Relaxed surfaces of Cu2CaSnGeTe4 (P1)

Miller indices refer to the conventional cell with roughly a = 9.0 Å, b = 9.0 Å, c = 9.0 Å, alpha = 59.6°, beta = 59.6°, gamma = 59.6°. A slab's termination, or an adsorbate's site, needn't be the most stable one. Unless it was free, the lattice is the bulk crystal's, which may come from another functional.

A (110) slab (4 Ca, 8 Cu, 4 Ge, 4 Sn and 16 Te atoms), relaxed in r2SCAN+rVV10 with the first 16 atoms held:
36
Lattice="8.842 0 0 0.0086 8.9436 0 0 0 25.4275" pbc="T T F"
Ge 2.237 6.577 11.236
Ge 6.678 2.18 11.273
Te 4.53 0.311 11.496
Te 8.793 0.251 11.519
Sn 2.184 2.364 11.472
Te 0.091 4.739 11.496
Sn 6.664 6.811 11.468
Te 4.382 4.723 11.625
Cu 1.211 0.352 13.823
Cu 7.526 0.39 13.803
Ca 8.835 4.838 14.633
Ca 4.396 0.351 14.681
Te 2.201 2.599 14.685
Te 6.566 2.629 14.71
Te 2.214 7.039 14.72
Te 6.609 7.057 14.68
Cu 3.098 4.639 8.119
Te 2.219 2.335 8.216
Cu 5.738 4.542 8.243
Te 6.601 6.871 8.229
Ca 4.409 0.15 8.389
Te 6.682 2.254 8.408
Te 2.141 6.936 8.364
Ca 8.837 4.605 8.463
Cu 4.405 6.148 9.52
Cu 4.347 3.107 9.636
Cu 8.785 1.679 15.672
Cu 8.828 8.028 15.702
Ge 6.555 2.275 17.507
Ge 2.287 6.684 17.534
Sn 2.326 2.454 17.672
Te 0.103 4.9 17.747
Sn 6.569 6.81 17.673
Te 4.513 0.404 17.8
Te 4.342 4.854 17.773
Te 8.779 0.426 17.899

A (110) slab (4 Ca, 8 Cu, 4 Ge, 4 Sn and 16 Te atoms), relaxed in r2SCAN+rVV10 with the first 16 atoms held:
36
Lattice="8.842 0 0 0.0086 8.9436 0 0 0 25.7611" pbc="T T F"
Ca 8.835 4.838 10.907
Ca 4.396 0.351 10.955
Te 2.201 2.599 10.959
Te 6.566 2.629 10.984
Te 2.214 7.039 10.994
Te 6.609 7.057 10.954
Cu 8.789 1.674 11.926
Cu 8.827 8.037 11.959
Ge 6.649 2.288 13.803
Ge 2.257 6.835 13.84
Sn 2.234 2.522 14.034
Sn 6.605 7.018 14.039
Te 4.503 0.45 14.063
Te 4.372 4.905 14.085
Te 0.108 4.966 14.062
Te 8.794 0.433 14.191
Te 8.798 0.272 7.821
Te 0.118 4.788 7.811
Te 4.541 0.349 7.86
Te 4.321 4.777 7.93
Sn 2.313 2.377 7.964
Sn 6.617 6.685 7.957
Ge 6.659 2.098 8.132
Ge 2.267 6.503 8.113
Cu 7.508 0.394 10.043
Cu 1.216 0.359 10.073
Cu 2.655 5.032 15.99
Cu 6.014 5.043 16.052
Te 6.683 2.681 16.986
Cu 4.357 3.585 17.016
Ca 4.371 0.477 17.129
Te 2.069 2.677 17.21
Te 2.029 7.246 17.194
Ca 8.79 4.944 17.331
Cu 4.324 6.332 17.303
Te 6.662 7.2 17.331

A (011) slab (4 Ca, 8 Cu, 4 Ge, 4 Sn and 16 Te atoms), relaxed in r2SCAN+rVV10 with the first 16 atoms held:
36
Lattice="8.8009 0 0 0.0142 8.9896 0 0 0 25.4469" pbc="T T F"
Te 4.396 8.843 11.421
Te 8.8 4.337 11.468
Te 4.38 4.416 11.533
Ca 2.144 6.629 11.53
Sn 2.189 2.057 11.647
Ca 6.572 2.166 11.551
Sn 6.632 6.509 11.625
Te 8.782 8.909 11.555
Cu 4.362 3.136 13.8
Cu 4.392 5.723 13.806
Te 2.132 2.094 14.721
Te 6.602 2.104 14.695
Te 2.138 6.655 14.697
Te 6.619 6.66 14.719
Ge 8.757 3.965 14.865
Ge 4.361 8.407 14.934
Cu 0.037 1.812 8.415
Te 6.423 2.228 8.399
Te 2.442 6.618 8.378
Te 2.438 2.181 8.55
Cu 8.796 6.795 8.531
Te 6.348 6.616 8.575
Ge 4.095 8.825 8.697
Ge 8.476 4.261 8.76
Cu 1.334 8.832 9.231
Cu 7.505 8.886 9.214
Cu 3.071 4.377 15.598
Cu 5.683 4.398 15.622
Sn 2.07 1.776 17.691
Ca 6.565 1.948 17.731
Te 8.737 4.231 17.684
Sn 6.62 6.458 17.691
Te 4.34 8.713 17.729
Ca 2.081 6.576 17.761
Te 4.358 4.292 17.875
Te 8.766 8.777 18.237

A (101) slab (4 Ca, 8 Cu, 4 Ge, 4 Sn and 16 Te atoms), relaxed in r2SCAN+rVV10 with the first 16 atoms held:
36
Lattice="8.8102 0 0 -0.0056 8.9889 0 0 0 25.4105" pbc="T T F"
Te 2.206 2.277 10.71
Te 6.615 2.303 10.699
Te 2.28 6.72 10.705
Te 6.596 6.752 10.712
Sn 4.431 0.141 10.798
Sn 0.003 4.625 10.854
Cu 7.578 0.018 11.571
Cu 1.326 8.964 11.617
Te 4.405 4.571 13.793
Te 4.267 0.034 13.909
Te 0.007 0.07 13.883
Ca 2.133 2.364 13.851
Te 8.702 4.562 13.924
Ca 6.584 6.84 13.853
Ge 2.112 7.153 14.117
Ge 6.542 2.736 14.151
Te 4.492 4.451 7.443
Te 0.082 8.932 7.508
Ca 2.271 2.324 7.639
Ca 6.532 6.715 7.635
Te 4.328 8.966 7.73
Te 8.709 4.454 7.757
Ge 6.512 2.69 7.884
Ge 2.276 7.084 7.934
Cu 0.003 1.26 9.739
Cu 0.065 7.66 9.764
Cu 4.368 3.217 16.038
Cu 4.376 5.962 16.003
Sn 8.715 4.841 16.845
Sn 4.353 0.298 16.888
Te 2.087 7.056 16.935
Te 2.118 2.237 17.045
Te 6.649 2.23 16.957
Cu 2.615 4.64 17.046
Te 6.546 6.994 17.069
Cu 6.006 4.596 17.275

A (111) slab (4 Ca, 8 Cu, 4 Ge, 4 Sn and 16 Te atoms), relaxed in r2SCAN+rVV10 with the first 12 atoms held:
36
Lattice="8.8009 0 0 4.4323 7.6509 0 0 0 29.6481" pbc="T T F"
Cu 4.562 7.534 12.86
Te 8.919 2.496 13.079
Te 4.538 2.594 13.051
Te 6.789 6.25 13.11
Te 11.11 6.271 13.118
Ge 4.532 5.079 14.424
Sn 2.37 1.229 14.748
Ca 6.683 1.239 14.9
Te 2.317 3.73 16.745
Te 0.133 0.067 16.783
Te 6.786 3.746 16.768
Te 8.952 7.571 16.76
Ca 6.722 6.348 7.924
Te 6.715 1.156 9.278
Te 4.472 5.064 9.33
Te 2.356 1.224 9.414
Te 9.014 5.195 9.362
Cu 8.864 1.379 10.739
Cu 11.986 6.848 10.749
Ge 4.635 0.013 10.798
Cu 5.808 6.822 10.786
Sn 6.735 3.707 10.969
Ca 2.318 3.766 11.245
Cu 5.858 1.709 18.124
Cu 3.241 1.726 18.16
Ge 8.936 2.558 18.195
Cu 4.547 3.904 18.154
Sn 11.167 6.262 18.377
Ca 6.775 6.279 18.696
Cu 4.548 2.395 20.294
Te 2.278 1.204 20.494
Te 6.814 1.166 20.483
Te 4.52 4.989 20.505
Te 9.056 5.098 20.476
Ge 8.87 7.639 21.686
Sn 6.788 3.815 21.901

A (001) slab (4 Ca, 8 Cu, 4 Ge, 4 Sn and 16 Te atoms), relaxed in r2SCAN+rVV10 with the first 12 atoms held:
36
Lattice="8.842 0 0 4.4203 7.8269 0 0 0 29.2905" pbc="T T F"
Cu 8.828 0.037 12.644
Te 4.513 2.535 12.805
Te 11.031 6.474 12.835
Te 8.804 2.629 12.894
Te 6.636 6.495 12.873
Ca 4.415 5.116 14.59
Ge 2.258 0.835 14.729
Sn 6.606 1.104 14.7
Te 6.623 3.827 16.422
Te 10.988 3.865 16.412
Te 4.53 7.729 16.364
Te 8.793 7.711 16.427
Sn 6.653 6.591 7.786
Ge 11.135 6.648 8.051
Te 8.974 5.283 9.132
Te 2.194 1.347 9.158
Te 6.617 1.422 9.21
Te 4.423 5.228 9.289
Cu 8.841 1.583 10.532
Cu 5.709 7.156 10.51
Cu 11.954 7.169 10.48
Ca 4.404 0.004 10.974
Ge 6.653 3.508 11.305
Sn 2.231 3.797 11.254
Cu 5.653 1.773 17.649
Cu 3.101 1.795 17.655
Cu 4.373 4.049 17.709
Ca 8.834 2.525 18.211
Ge 11.069 6.074 18.503
Sn 6.62 6.296 18.517
Cu 4.432 2.539 19.776
Te 6.671 1.205 19.986
Te 2.176 1.26 20.083
Te 8.972 5.007 20.066
Te 4.321 5.088 20.088
Ca 8.878 7.671 21.29
